Relaxed surfaces of Zn2RhFe3O8 (R-3m)

Miller indices refer to the conventional cell with roughly a = 6.0 Å, c = 14.6 Å. A slab's termination, or an adsorbate's site, needn't be the most stable one. Unless it was free, the lattice is the bulk crystal's, which may come from another functional.

A (01-12) slab with OH added as an adsorbate (24 Fe, 1 H, 65 O, 8 Rh and 16 Zn atoms, net moment 1 μB), relaxed in r2SCAN+U with the first 30 atoms held:
114
Lattice="11.9541 0 0 0 11.972 0 0 0 22.7991" pbc="T T F"
Zn 1.513 0.007 6.596
Zn 7.492 5.979 6.596
O 3.245 0.001 6.919
O 11.737 0.001 6.929
O 3.175 2.916 6.886
O 11.797 2.915 6.871
O 5.822 3.073 6.872
O 9.153 3.068 6.887
O 5.762 5.984 6.93
O 9.223 5.984 6.92
O 5.819 8.901 6.871
O 9.152 8.902 6.886
O 3.177 9.054 6.888
O 11.799 9.058 6.873
O 5.79 0.001 7.041
Fe 4.629 1.582 7.048
Fe 10.355 1.585 7.049
Fe 4.378 4.4 7.049
Fe 10.605 4.406 7.049
O 11.768 5.988 7.041
Fe 4.378 7.567 7.049
Fe 10.603 7.57 7.048
Fe 4.625 10.391 7.048
Fe 10.355 10.388 7.048
O 3.225 5.985 7.084
O 9.201 11.97 7.085
Zn 7.479 2.948 7.871
Zn 1.499 3.041 7.87
Zn 1.501 8.933 7.868
Zn 7.475 9.026 7.868
Fe 8.944 0.001 9.017
Rh 11.938 0.002 9.048
O 4.486 1.385 9.018
O 10.428 1.394 9.039
O 4.448 4.597 9.03
O 10.467 4.592 9.026
Fe 2.951 5.975 9.025
Rh 5.957 5.985 9.045
O 4.446 7.368 9.03
O 10.46 7.373 9.018
O 4.481 10.591 9.019
O 10.424 10.586 9.031
Fe 3.005 0.01 9.129
Rh 5.978 0 9.073
O 1.522 1.367 9.093
O 7.484 1.402 9.108
O 1.498 4.575 9.125
O 7.503 4.623 9.076
Rh 0.002 5.986 9.073
Fe 8.997 5.985 9.106
O 7.503 7.346 9.076
O 1.505 7.392 9.115
O 1.53 10.611 9.084
O 7.484 10.569 9.111
Zn 4.501 2.996 10.133
Zn 4.497 8.974 10.126
Zn 10.486 8.984 10.131
Zn 10.54 2.987 10.178
O 2.896 0.004 11.105
Fe 7.425 1.511 11.078
Fe 1.425 4.447 11.123
O 2.818 5.99 11.139
O 6.096 5.983 11.061
O 8.868 5.985 11.084
Fe 1.461 7.493 11.096
Fe 7.418 10.451 11.086
O 0.127 11.965 11.061
O 6.102 0.002 11.163
O 6.117 3.011 11.179
O 8.855 2.973 11.234
Fe 7.475 4.524 11.192
O 0.127 5.993 11.157
Fe 7.476 7.447 11.218
O 0.139 8.997 11.181
O 6.106 8.956 11.178
O 8.848 9.002 11.243
Fe 1.514 10.509 11.233
O 8.781 11.968 11.153
Fe 1.477 1.479 11.264
O 0.139 2.966 11.289
O 2.887 3.006 11.255
O 2.877 8.951 11.258
Zn 10.49 0.006 12.239
Zn 4.489 5.985 12.261
Zn 10.415 5.991 12.328
Zn 4.428 11.97 12.374
O 7.498 4.285 13.137
O 7.456 7.677 13.144
O 1.548 1.657 13.179
O 7.494 1.728 13.234
Rh 3.082 2.952 13.21
Rh 9.069 3.05 13.18
Fe 5.9 3.085 13.16
O 1.532 4.285 13.185
Fe 5.867 8.87 13.159
Rh 9.032 8.934 13.2
Rh 3.054 9.013 13.218
Fe 11.839 9.087 13.153
O 7.459 10.243 13.243
O 1.472 10.272 13.156
O 10.417 1.612 13.314
O 4.596 1.671 13.324
O 10.512 4.304 13.255
O 4.522 4.365 13.339
O 10.546 7.649 13.3
O 1.462 7.717 13.27
O 4.573 10.296 13.317
O 10.456 10.371 13.345
O 4.489 7.59 13.36
Fe 11.928 2.867 13.492
Zn 7.793 11.969 13.542
Zn 1.706 5.992 13.623
O 0.114 3.023 15.336
H 0.413 2.196 15.727

A (01-12) slab with OH added as an adsorbate (24 Fe, 1 H, 65 O, 8 Rh and 16 Zn atoms, net moment 1 μB), relaxed in r2SCAN+U with the first 30 atoms held:
114
Lattice="11.9541 0 0 0 11.972 0 0 0 22.7991" pbc="T T F"
Zn 1.513 0.007 6.596
Zn 7.492 5.979 6.596
O 3.245 0.001 6.919
O 11.737 0.001 6.929
O 3.175 2.916 6.886
O 11.797 2.915 6.871
O 5.822 3.073 6.872
O 9.153 3.068 6.887
O 5.762 5.984 6.93
O 9.223 5.984 6.92
O 5.819 8.901 6.871
O 9.152 8.902 6.886
O 3.177 9.054 6.888
O 11.799 9.058 6.873
O 5.79 0.001 7.041
Fe 4.629 1.582 7.048
Fe 10.355 1.585 7.049
Fe 4.378 4.4 7.049
Fe 10.605 4.406 7.049
O 11.768 5.988 7.041
Fe 4.378 7.567 7.049
Fe 10.603 7.57 7.048
Fe 4.625 10.391 7.048
Fe 10.355 10.388 7.048
O 3.225 5.985 7.084
O 9.201 11.97 7.085
Zn 7.479 2.948 7.871
Zn 1.499 3.041 7.87
Zn 1.501 8.933 7.868
Zn 7.475 9.026 7.868
Fe 8.943 0.001 9.016
Rh 11.938 0.002 9.046
O 4.486 1.386 9.018
O 10.428 1.393 9.038
O 4.448 4.599 9.03
O 10.467 4.591 9.026
Fe 2.95 5.976 9.026
Rh 5.957 5.986 9.045
O 4.446 7.368 9.03
O 10.461 7.373 9.018
O 4.482 10.592 9.019
O 10.424 10.587 9.031
Fe 3.004 0.011 9.129
Rh 5.979 0.001 9.073
O 1.521 1.367 9.088
O 7.485 1.403 9.108
O 1.498 4.575 9.127
O 7.504 4.623 9.076
Rh 0.002 5.985 9.073
Fe 8.998 5.986 9.107
O 7.504 7.345 9.076
O 1.504 7.392 9.115
O 1.529 10.612 9.083
O 7.483 10.569 9.112
Zn 4.499 2.997 10.132
Zn 4.499 8.974 10.125
Zn 10.487 8.985 10.13
Zn 10.542 2.984 10.176
O 2.897 0.004 11.103
Fe 7.421 1.51 11.079
Fe 1.424 4.445 11.123
O 2.815 5.99 11.14
O 6.096 5.985 11.062
O 8.868 5.985 11.084
Fe 1.462 7.497 11.097
Fe 7.418 10.452 11.088
O 0.128 11.967 11.057
O 6.1 0.001 11.162
O 6.116 3.011 11.178
O 8.854 2.976 11.233
Fe 7.472 4.525 11.188
O 0.128 5.992 11.157
Fe 7.478 7.45 11.219
O 0.139 8.999 11.181
O 6.107 8.957 11.178
O 8.85 9.004 11.242
Fe 1.515 10.511 11.232
O 8.783 11.97 11.154
Fe 1.479 1.482 11.262
O 0.138 2.967 11.293
O 2.886 3.008 11.255
O 2.877 8.953 11.255
Zn 10.495 0.009 12.233
Zn 4.49 5.985 12.261
Zn 10.419 5.999 12.324
Zn 4.426 11.969 12.377
O 7.501 4.28 13.136
O 7.457 7.678 13.144
O 1.546 1.648 13.172
O 7.502 1.73 13.232
Rh 3.083 2.952 13.212
Fe 5.895 3.083 13.161
Rh 9.075 3.056 13.18
O 1.527 4.283 13.19
Fe 5.868 8.872 13.159
Rh 9.033 8.937 13.199
Rh 3.055 9.012 13.215
Fe 11.838 9.092 13.153
O 7.461 10.247 13.24
O 1.472 10.273 13.156
O 10.411 1.613 13.317
O 4.599 1.668 13.326
O 10.508 4.312 13.263
O 4.523 4.368 13.341
O 1.462 7.718 13.264
O 10.548 7.652 13.303
O 4.574 10.295 13.317
O 10.455 10.377 13.345
O 4.491 7.591 13.359
Fe 11.938 2.863 13.503
Zn 7.815 11.971 13.539
Zn 1.708 5.993 13.613
O 0.097 2.988 15.348
H 0.327 2.143 15.749

A (01-12) slab with OH added as an adsorbate (24 Fe, 1 H, 65 O, 8 Rh and 16 Zn atoms, net moment 1 μB), relaxed in r2SCAN+U with the first 30 atoms held:
114
Lattice="11.9541 0 0 0 11.972 0 0 0 22.7991" pbc="T T F"
Zn 1.513 0.007 6.596
Zn 7.492 5.979 6.596
O 3.245 0.001 6.919
O 11.737 0.001 6.929
O 3.175 2.916 6.886
O 11.797 2.915 6.871
O 5.822 3.073 6.872
O 9.153 3.068 6.887
O 5.762 5.984 6.93
O 9.223 5.984 6.92
O 5.819 8.901 6.871
O 9.152 8.902 6.886
O 3.177 9.054 6.888
O 11.799 9.058 6.873
O 5.79 0.001 7.041
Fe 4.629 1.582 7.048
Fe 10.355 1.585 7.049
Fe 4.378 4.4 7.049
Fe 10.605 4.406 7.049
O 11.768 5.988 7.041
Fe 4.378 7.567 7.049
Fe 10.603 7.57 7.048
Fe 4.625 10.391 7.048
Fe 10.355 10.388 7.048
O 3.225 5.985 7.084
O 9.201 11.97 7.085
Zn 7.479 2.948 7.871
Zn 1.499 3.041 7.87
Zn 1.501 8.933 7.868
Zn 7.475 9.026 7.868
Fe 8.943 -0.001 9.016
Rh 11.937 0 9.045
O 4.488 1.386 9.018
O 10.424 1.388 9.034
O 4.45 4.598 9.031
O 10.463 4.596 9.023
Fe 2.951 5.974 9.028
Rh 5.958 5.985 9.047
O 4.448 7.368 9.03
O 10.46 7.375 9.02
O 4.483 10.592 9.018
O 10.422 10.585 9.032
Fe 3.002 0.013 9.129
Rh 5.979 0.001 9.074
O 1.524 1.36 9.073
O 7.486 1.404 9.109
O 1.503 4.58 9.12
O 7.505 4.621 9.082
Rh 0.003 5.986 9.073
Fe 9.001 5.989 9.107
O 7.504 7.346 9.079
O 1.506 7.392 9.116
O 1.528 10.609 9.084
O 7.483 10.568 9.113
Zn 4.492 2.996 10.135
Zn 4.497 8.976 10.124
Zn 10.489 8.986 10.134
Zn 10.54 2.983 10.163
O 2.893 0.006 11.102
Fe 7.423 1.506 11.077
Fe 1.412 4.433 11.121
O 2.814 5.987 11.144
O 6.096 5.983 11.066
O 8.865 5.984 11.087
Fe 1.466 7.493 11.097
Fe 7.419 10.454 11.088
O 0.123 11.965 11.06
O 6.099 0.002 11.166
O 0.153 2.963 11.227
O 6.116 3.012 11.177
O 8.856 2.975 11.229
Fe 7.472 4.525 11.181
O 0.129 5.994 11.157
Fe 7.476 7.452 11.217
O 0.142 8.997 11.183
O 6.106 8.957 11.178
O 8.849 9.003 11.244
Fe 1.513 10.514 11.229
O 8.783 11.97 11.156
Fe 1.462 1.489 11.266
O 2.889 3.006 11.268
O 2.878 8.953 11.258
Zn 10.494 0.017 12.247
Zn 4.483 5.987 12.261
Zn 10.421 6.001 12.323
Zn 4.416 11.97 12.374
O 7.521 4.263 13.135
O 7.456 7.68 13.143
O 1.548 1.642 13.181
O 7.507 1.734 13.231
Rh 3.083 2.953 13.224
Fe 5.887 3.083 13.15
Rh 9.091 3.064 13.174
O 1.515 4.273 13.2
Fe 5.864 8.873 13.157
Rh 9.031 8.937 13.201
Rh 3.054 9.011 13.218
Fe 11.845 9.091 13.154
O 7.454 10.245 13.244
O 1.476 10.275 13.156
O 10.425 1.624 13.334
O 4.602 1.665 13.332
O 10.524 4.314 13.253
O 4.53 4.372 13.346
O 1.462 7.714 13.267
O 10.545 7.656 13.302
O 4.571 10.295 13.316
O 10.456 10.372 13.345
O 4.491 7.59 13.362
Zn 7.781 0 13.542
Fe 0.016 2.856 13.62
Zn 1.689 5.987 13.615
O 0.174 3.037 15.459
H 0.36 2.226 15.94

A (01-12) slab (24 Fe, 64 O, 8 Rh and 16 Zn atoms), relaxed in r2SCAN+U with the first 30 atoms held:
112
Lattice="11.9541 0 0 0 11.972 0 0 0 22.7991" pbc="T T F"
Zn 1.513 0.007 6.596
Zn 7.492 5.979 6.596
O 3.245 0.001 6.919
O 11.737 0.001 6.929
O 3.175 2.916 6.886
O 11.797 2.915 6.871
O 5.822 3.073 6.872
O 9.153 3.068 6.887
O 5.762 5.984 6.93
O 9.223 5.984 6.92
O 5.819 8.901 6.871
O 9.152 8.902 6.886
O 3.177 9.054 6.888
O 11.799 9.058 6.873
O 5.79 0.001 7.041
Fe 4.629 1.582 7.048
Fe 10.355 1.585 7.049
Fe 4.378 4.4 7.049
Fe 10.605 4.406 7.049
O 11.768 5.988 7.041
Fe 4.378 7.567 7.049
Fe 10.603 7.57 7.048
Fe 4.625 10.391 7.048
Fe 10.355 10.388 7.048
O 3.225 5.985 7.084
O 9.201 11.97 7.085
Zn 7.479 2.948 7.871
Zn 1.499 3.041 7.87
Zn 1.501 8.933 7.868
Zn 7.475 9.026 7.868
Fe 8.937 -0.001 9.019
O 4.484 1.385 9.019
O 10.422 1.384 9.032
O 4.445 4.6 9.032
O 10.461 4.604 9.019
Fe 2.96 5.986 9.019
Rh 5.959 5.987 9.049
O 4.444 7.372 9.032
O 10.459 7.373 9.018
O 4.485 10.588 9.018
O 10.422 10.585 9.032
Rh 11.937 11.97 9.048
Fe 3.01 -0.001 9.12
Rh 5.978 0.001 9.075
O 1.526 1.361 9.083
O 7.483 1.404 9.116
O 1.504 4.584 9.115
O 7.504 4.626 9.082
Rh 0.001 5.989 9.076
Fe 8.986 5.987 9.118
O 7.503 7.349 9.084
O 1.507 7.392 9.115
O 1.529 10.61 9.083
O 7.482 10.567 9.115
Zn 4.5 2.997 10.132
Zn 10.477 2.988 10.13
Zn 4.501 8.975 10.132
Zn 10.479 8.984 10.133
O 2.901 0.001 11.102
Fe 7.426 1.518 11.093
Fe 1.449 4.469 11.092
O 6.1 5.985 11.064
O 8.878 5.985 11.099
Fe 1.45 7.506 11.092
Fe 7.424 10.451 11.091
O 0.124 11.97 11.063
O 6.102 -0.001 11.166
Fe 1.507 1.462 11.233
O 0.131 2.97 11.181
O 6.109 3.013 11.18
Fe 7.484 4.523 11.233
O 0.127 5.988 11.168
O 2.811 5.986 11.16
Fe 7.482 7.448 11.235
O 0.133 9.001 11.182
O 6.108 8.956 11.184
Fe 1.507 10.51 11.236
O 8.785 11.97 11.161
O 2.872 3.02 11.252
O 8.851 2.964 11.25
O 2.874 8.952 11.255
O 8.849 9.005 11.253
Zn 4.507 5.987 12.272
Zn 10.485 11.969 12.269
Zn 10.405 5.986 12.379
Zn 4.431 11.97 12.38
O 1.476 1.698 13.153
O 7.448 1.733 13.248
Fe 11.842 2.882 13.157
Rh 3.057 2.959 13.21
Rh 9.036 3.028 13.208
Fe 5.864 3.101 13.158
O 1.47 4.256 13.249
O 7.455 4.29 13.151
O 7.454 7.68 13.154
Fe 5.866 8.869 13.163
Rh 9.035 8.943 13.212
Rh 3.058 9.015 13.214
Fe 11.843 9.086 13.16
O 1.476 10.277 13.155
O 4.572 1.672 13.324
O 10.554 4.314 13.323
O 1.469 7.72 13.254
O 10.552 7.658 13.324
O 7.447 10.24 13.254
O 4.576 10.299 13.326
O 10.466 1.603 13.361
O 4.489 4.383 13.366
O 4.489 7.589 13.368
O 10.466 10.368 13.367
Zn 7.701 0.001 13.548
Zn 1.709 5.987 13.556

A (01-12) slab with O added as an adsorbate (24 Fe, 65 O, 8 Rh and 16 Zn atoms), relaxed in r2SCAN+U with the first 30 atoms held:
113
Lattice="11.9541 0 0 0 11.972 0 0 0 22.7991" pbc="T T F"
Zn 1.513 0.007 6.596
Zn 7.492 5.979 6.596
O 3.245 0.001 6.919
O 11.737 0.001 6.929
O 3.175 2.916 6.886
O 11.797 2.915 6.871
O 5.822 3.073 6.872
O 9.153 3.068 6.887
O 5.762 5.984 6.93
O 9.223 5.984 6.92
O 5.819 8.901 6.871
O 9.152 8.902 6.886
O 3.177 9.054 6.888
O 11.799 9.058 6.873
O 5.79 0.001 7.041
Fe 4.629 1.582 7.048
Fe 10.355 1.585 7.049
Fe 4.378 4.4 7.049
Fe 10.605 4.406 7.049
O 11.768 5.988 7.041
Fe 4.378 7.567 7.049
Fe 10.603 7.57 7.048
Fe 4.625 10.391 7.048
Fe 10.355 10.388 7.048
O 3.225 5.985 7.084
O 9.201 11.97 7.085
Zn 7.479 2.948 7.871
Zn 1.499 3.041 7.87
Zn 1.501 8.933 7.868
Zn 7.475 9.026 7.868
O 4.485 1.37 9.017
O 10.431 1.397 9.042
O 4.451 4.599 9.021
O 10.46 4.595 9.02
Fe 2.935 6.017 9.005
Rh 5.952 5.987 9.042
O 4.456 7.384 9.019
O 10.453 7.38 9.022
O 4.47 10.596 9.027
O 10.429 10.58 9.037
Fe 8.961 11.966 9.022
Rh 11.936 0.005 9.067
O 1.512 1.375 9.116
O 7.492 1.388 9.101
O 1.5 4.591 9.083
O 7.495 4.617 9.07
Fe 8.996 5.993 9.086
Rh 11.953 5.996 9.064
O 7.498 7.349 9.067
O 1.485 7.41 9.148
O 1.523 10.61 9.112
O 7.493 10.568 9.121
Rh 5.979 11.963 9.077
Fe 2.99 0.015 9.162
Zn 4.524 2.994 10.103
Zn 4.474 8.976 10.136
Zn 10.502 8.984 10.15
Zn 10.567 2.999 10.171
O 2.872 6.004 11.034
O 0.111 0.009 11.099
O 2.854 0.003 11.144
Fe 7.445 1.48 11.062
Fe 1.476 4.494 11.063
Fe 7.454 4.518 11.149
O 0.125 5.996 11.126
O 6.08 5.971 11.061
O 8.835 5.985 11.056
Fe 7.428 10.441 11.092
O 2.912 2.937 11.216
O 6.134 2.978 11.165
O 8.857 2.95 11.201
Fe 1.488 7.446 11.214
Fe 7.449 7.444 11.202
O 0.139 8.973 11.219
O 6.097 8.956 11.171
O 6.099 11.959 11.18
O 8.799 11.965 11.191
Fe 1.439 1.503 11.304
O 0.161 3.029 11.291
O 2.867 8.945 11.29
O 8.846 8.991 11.253
Fe 1.488 10.491 11.256
Zn 10.395 6.082 12.239
Zn 4.427 5.966 12.267
Zn 10.505 0.069 12.351
Zn 4.397 11.931 12.388
O 1.819 4.453 12.964
Fe 5.945 3.027 13.14
Rh 9.101 3.078 13.14
O 7.531 4.252 13.102
O 7.448 7.674 13.133
Fe 5.84 8.846 13.149
O 1.533 1.832 13.238
Rh 3.114 3.016 13.165
O 10.451 4.4 13.15
Rh 9.006 8.944 13.213
Fe 11.838 9.055 13.186
O 1.462 10.205 13.192
O 4.578 1.66 13.32
O 7.52 1.72 13.262
O 4.609 4.33 13.289
O 1.383 7.521 13.31
O 10.507 7.658 13.322
Rh 3.002 8.898 13.253
O 4.494 10.229 13.308
O 7.405 10.228 13.258
O 10.524 1.754 13.38
O 4.493 7.549 13.365
O 10.452 10.37 13.366
Fe 0.056 3.185 13.516
Zn 7.691 11.951 13.551
Zn 1.066 5.859 14.154
O 0.428 4.316 14.953

A (01-12) slab with O2H added as an adsorbate (24 Fe, 1 H, 66 O, 8 Rh and 16 Zn atoms, net moment 3 μB), relaxed in r2SCAN+U with the first 30 atoms held:
115
Lattice="11.9541 0 0 0 11.972 0 0 0 22.7991" pbc="T T F"
Zn 1.513 0.007 6.596
Zn 7.492 5.979 6.596
O 3.245 0.001 6.919
O 11.737 0.001 6.929
O 3.175 2.916 6.886
O 11.797 2.915 6.871
O 5.822 3.073 6.872
O 9.153 3.068 6.887
O 5.762 5.984 6.93
O 9.223 5.984 6.92
O 5.819 8.901 6.871
O 9.152 8.902 6.886
O 3.177 9.054 6.888
O 11.799 9.058 6.873
O 5.79 0.001 7.041
Fe 4.629 1.582 7.048
Fe 10.355 1.585 7.049
Fe 4.378 4.4 7.049
Fe 10.605 4.406 7.049
O 11.768 5.988 7.041
Fe 4.378 7.567 7.049
Fe 10.603 7.57 7.048
Fe 4.625 10.391 7.048
Fe 10.355 10.388 7.048
O 3.225 5.985 7.084
O 9.201 11.97 7.085
Zn 7.479 2.948 7.871
Zn 1.499 3.041 7.87
Zn 1.501 8.933 7.868
Zn 7.475 9.026 7.868
Fe 8.94 0.008 9.025
Rh 11.928 0 9.041
O 4.487 1.38 9.014
O 10.423 1.397 9.038
O 4.449 4.598 9.029
O 10.465 4.593 9.025
Fe 2.971 5.99 9.019
O 4.449 7.373 9.031
O 10.455 7.366 9.021
O 4.485 10.584 9.019
O 10.42 10.587 9.03
O 1.517 1.368 9.071
O 7.481 1.405 9.125
O 1.504 4.585 9.093
O 7.5 4.619 9.093
Rh 5.96 5.982 9.055
Fe 8.985 5.972 9.13
Rh 11.953 5.987 9.072
O 7.508 7.343 9.09
O 1.505 7.389 9.105
O 1.524 10.616 9.071
O 7.489 10.569 9.12
Fe 3.018 11.965 9.112
Rh 5.981 11.971 9.078
Zn 4.508 2.992 10.136
Zn 4.503 8.973 10.137
Zn 10.473 8.983 10.129
Zn 10.488 2.99 10.174
Fe 1.468 4.449 11.046
O 0.112 0.004 11.05
O 2.883 0.01 11.086
Fe 7.43 1.521 11.109
O 2.807 5.988 11.144
O 6.09 5.976 11.077
O 8.874 5.97 11.114
Fe 1.45 7.513 11.076
Fe 7.436 10.456 11.097
O 6.104 -0.001 11.175
O 8.795 0.01 11.174
Fe 1.482 1.49 11.154
O 2.904 3.001 11.235
O 6.105 3.008 11.202
O 0.134 5.989 11.165
Fe 7.478 7.439 11.232
O 0.132 9.007 11.17
O 2.869 8.958 11.247
O 6.116 8.955 11.176
Fe 1.497 10.522 11.229
O 0.118 3 11.26
O 8.848 2.968 11.269
Fe 7.47 4.513 11.266
O 8.848 9.002 11.252
Zn 10.504 0.057 12.296
Zn 4.479 5.949 12.295
Zn 4.403 0.012 12.372
Zn 10.422 5.962 12.365
O 1.403 1.662 13.067
O 1.433 4.269 13.116
Fe 11.828 9.103 13.147
O 1.475 10.281 13.146
Rh 9.042 3.024 13.231
Fe 5.809 3.088 13.18
O 7.426 4.263 13.185
O 7.462 7.679 13.152
Fe 5.859 8.859 13.151
Rh 9.035 8.948 13.209
Rh 3.053 9.014 13.206
O 4.498 1.672 13.338
O 7.42 1.728 13.277
O 10.552 1.722 13.329
Fe 0.001 2.942 13.304
Rh 2.918 2.924 13.256
O 10.575 4.261 13.317
O 1.449 7.734 13.258
O 10.552 7.652 13.302
O 7.432 10.227 13.261
O 4.571 10.298 13.3
O 4.408 4.344 13.395
O 4.484 7.583 13.354
O 10.463 10.393 13.35
Zn 1.58 5.993 13.519
Zn 7.563 11.962 13.572
O 0.597 2.914 15.169
O 2.051 2.806 15.269
H 2.253 3.63 15.738

A (01-12) slab with O2H added as an adsorbate (24 Fe, 1 H, 66 O, 8 Rh and 16 Zn atoms, net moment 3 μB), relaxed in r2SCAN+U with the first 30 atoms held:
115
Lattice="11.9541 0 0 0 11.972 0 0 0 22.7991" pbc="T T F"
Zn 1.513 0.007 6.596
Zn 7.492 5.979 6.596
O 3.245 0.001 6.919
O 11.737 0.001 6.929
O 3.175 2.916 6.886
O 11.797 2.915 6.871
O 5.822 3.073 6.872
O 9.153 3.068 6.887
O 5.762 5.984 6.93
O 9.223 5.984 6.92
O 5.819 8.901 6.871
O 9.152 8.902 6.886
O 3.177 9.054 6.888
O 11.799 9.058 6.873
O 5.79 0.001 7.041
Fe 4.629 1.582 7.048
Fe 10.355 1.585 7.049
Fe 4.378 4.4 7.049
Fe 10.605 4.406 7.049
O 11.768 5.988 7.041
Fe 4.378 7.567 7.049
Fe 10.603 7.57 7.048
Fe 4.625 10.391 7.048
Fe 10.355 10.388 7.048
O 3.225 5.985 7.084
O 9.201 11.97 7.085
Zn 7.479 2.948 7.871
Zn 1.499 3.041 7.87
Zn 1.501 8.933 7.868
Zn 7.475 9.026 7.868
Fe 8.952 0.002 9.025
O 4.486 1.378 9.019
O 10.431 1.395 9.041
O 4.446 4.598 9.024
O 10.46 4.594 9.023
Fe 2.948 6.004 9.009
Rh 5.953 5.984 9.048
O 4.45 7.38 9.024
O 10.45 7.372 9.019
O 4.481 10.591 9.024
O 10.428 10.585 9.033
Fe 3.01 0.002 9.135
Rh 11.938 0.001 9.054
O 1.518 1.371 9.104
O 7.49 1.398 9.117
O 1.496 4.584 9.096
O 7.493 4.617 9.081
Fe 8.979 5.978 9.097
Rh 11.952 5.993 9.064
O 7.499 7.349 9.075
O 1.494 7.401 9.135
O 1.53 10.612 9.093
O 7.494 10.571 9.121
Rh 5.982 11.969 9.08
Zn 4.511 2.998 10.123
Zn 4.498 8.973 10.135
Zn 10.495 8.982 10.134
Zn 10.5 2.994 10.167
O 2.88 0.006 11.122
Fe 7.44 1.511 11.091
Fe 1.489 4.502 11.072
O 0.131 5.997 11.13
O 2.851 5.99 11.081
O 6.082 5.98 11.067
O 8.846 5.983 11.073
Fe 7.443 10.45 11.094
O 0.128 11.97 11.069
O 8.805 0.008 11.186
Fe 1.483 1.476 11.229
O 2.879 2.989 11.227
O 6.112 2.99 11.185
O 8.849 2.978 11.249
Fe 7.455 4.518 11.234
Fe 7.459 7.446 11.214
Fe 1.489 7.471 11.165
O 0.141 8.984 11.194
O 6.113 8.962 11.176
Fe 1.503 10.494 11.243
O 6.11 11.966 11.182
O 0.129 3.001 11.271
O 2.88 8.95 11.271
O 8.858 8.995 11.256
Zn 10.404 6.054 12.226
Zn 10.522 0.062 12.314
Zn 4.45 5.968 12.287
Zn 4.413 11.955 12.395
O 1.489 4.321 13.057
O 7.467 7.676 13.14
O 1.413 1.765 13.163
Fe 0.021 3.028 13.222
Rh 3.031 2.977 13.19
Rh 9.048 3.039 13.202
Fe 5.866 3.068 13.167
O 7.442 4.268 13.158
O 10.543 4.35 13.205
Rh 3.036 8.942 13.234
Fe 5.864 8.853 13.155
Rh 9.037 8.944 13.215
Fe 11.839 9.077 13.16
O 1.475 10.229 13.17
O 4.541 1.664 13.343
O 7.474 1.724 13.274
O 10.6 1.779 13.274
O 4.495 4.344 13.332
O 1.422 7.601 13.264
O 10.551 7.631 13.332
O 7.439 10.224 13.26
O 4.536 10.257 13.312
O 4.507 7.569 13.366
O 10.473 10.386 13.358
Zn 7.64 11.956 13.554
Zn 1.11 5.929 13.966
H 11.024 4.862 14.574
O 0.173 3.433 15.057
O 11.845 4.854 15.2

A (01-12) slab with O2H added as an adsorbate (24 Fe, 1 H, 66 O, 8 Rh and 16 Zn atoms, net moment 1 μB), relaxed in r2SCAN+U with the first 30 atoms held:
115
Lattice="11.9541 0 0 0 11.972 0 0 0 22.7991" pbc="T T F"
Zn 1.513 0.007 6.596
Zn 7.492 5.979 6.596
O 3.245 0.001 6.919
O 11.737 0.001 6.929
O 3.175 2.916 6.886
O 11.797 2.915 6.871
O 5.822 3.073 6.872
O 9.153 3.068 6.887
O 5.762 5.984 6.93
O 9.223 5.984 6.92
O 5.819 8.901 6.871
O 9.152 8.902 6.886
O 3.177 9.054 6.888
O 11.799 9.058 6.873
O 5.79 0.001 7.041
Fe 4.629 1.582 7.048
Fe 10.355 1.585 7.049
Fe 4.378 4.4 7.049
Fe 10.605 4.406 7.049
O 11.768 5.988 7.041
Fe 4.378 7.567 7.049
Fe 10.603 7.57 7.048
Fe 4.625 10.391 7.048
Fe 10.355 10.388 7.048
O 3.225 5.985 7.084
O 9.201 11.97 7.085
Zn 7.479 2.948 7.871
Zn 1.499 3.041 7.87
Zn 1.501 8.933 7.868
Zn 7.475 9.026 7.868
Fe 8.95 0.001 9.019
O 4.488 1.382 9.02
O 10.427 1.392 9.042
O 4.449 4.596 9.023
O 10.459 4.591 9.022
Fe 2.937 5.989 9.015
Rh 5.953 5.985 9.045
O 4.45 7.375 9.022
O 10.452 7.373 9.018
O 4.482 10.59 9.023
O 10.425 10.587 9.035
Fe 3.01 0.004 9.135
Rh 11.938 0.002 9.054
O 1.522 1.368 9.098
O 7.491 1.398 9.116
O 1.495 4.578 9.114
O 7.497 4.617 9.076
Fe 8.987 5.982 9.093
Rh 11.952 5.988 9.068
O 7.499 7.35 9.073
O 1.491 7.4 9.132
O 1.529 10.613 9.09
O 7.492 10.572 9.119
Rh 5.981 11.97 9.078
Zn 4.516 3.002 10.125
Zn 4.493 8.967 10.131
Zn 10.492 8.979 10.134
Zn 10.53 2.992 10.176
O 2.883 0.003 11.113
Fe 7.436 1.51 11.087
Fe 1.455 4.488 11.122
O 0.119 5.992 11.139
O 2.85 5.995 11.07
O 6.08 5.98 11.065
O 8.851 5.989 11.066
Fe 7.423 10.451 11.093
O 0.128 11.97 11.072
O 6.102 -0.001 11.17
Fe 1.474 1.49 11.234
O 2.898 2.987 11.244
O 6.12 2.992 11.185
O 8.859 2.98 11.248
Fe 7.464 4.524 11.204
Fe 7.458 7.444 11.208
Fe 1.483 7.46 11.155
O 0.141 8.986 11.189
O 6.106 8.962 11.176
O 8.851 8.994 11.248
Fe 1.506 10.496 11.234
O 8.794 11.97 11.197
O 0.143 2.984 11.272
O 2.876 8.952 11.268
Zn 10.525 0.03 12.295
Zn 4.44 5.978 12.272
Zn 10.389 6.025 12.258
Zn 4.421 11.961 12.377
O 7.476 4.288 13.141
O 1.603 4.368 13.084
O 7.461 7.675 13.137
O 1.549 1.716 13.179
O 7.496 1.713 13.244
Rh 3.071 2.982 13.198
Rh 9.045 3.039 13.202
Fe 5.922 3.065 13.167
O 1.434 7.619 13.249
Fe 5.875 8.874 13.159
Rh 9.03 8.932 13.205
Rh 3.035 8.96 13.228
Fe 11.842 9.066 13.152
O 1.475 10.235 13.165
O 7.459 10.239 13.24
O 4.555 1.683 13.326
O 4.525 4.339 13.315
O 10.509 4.377 13.28
O 10.544 7.631 13.326
O 4.53 10.266 13.307
O 10.489 1.65 13.364
Fe 11.948 2.929 13.405
O 4.504 7.588 13.351
O 10.461 10.364 13.358
Zn 7.896 11.956 13.522
Zn 1.159 5.95 13.993
H 11.046 4.943 14.615
O 0.25 3.597 15.247
O 11.86 5.015 15.24
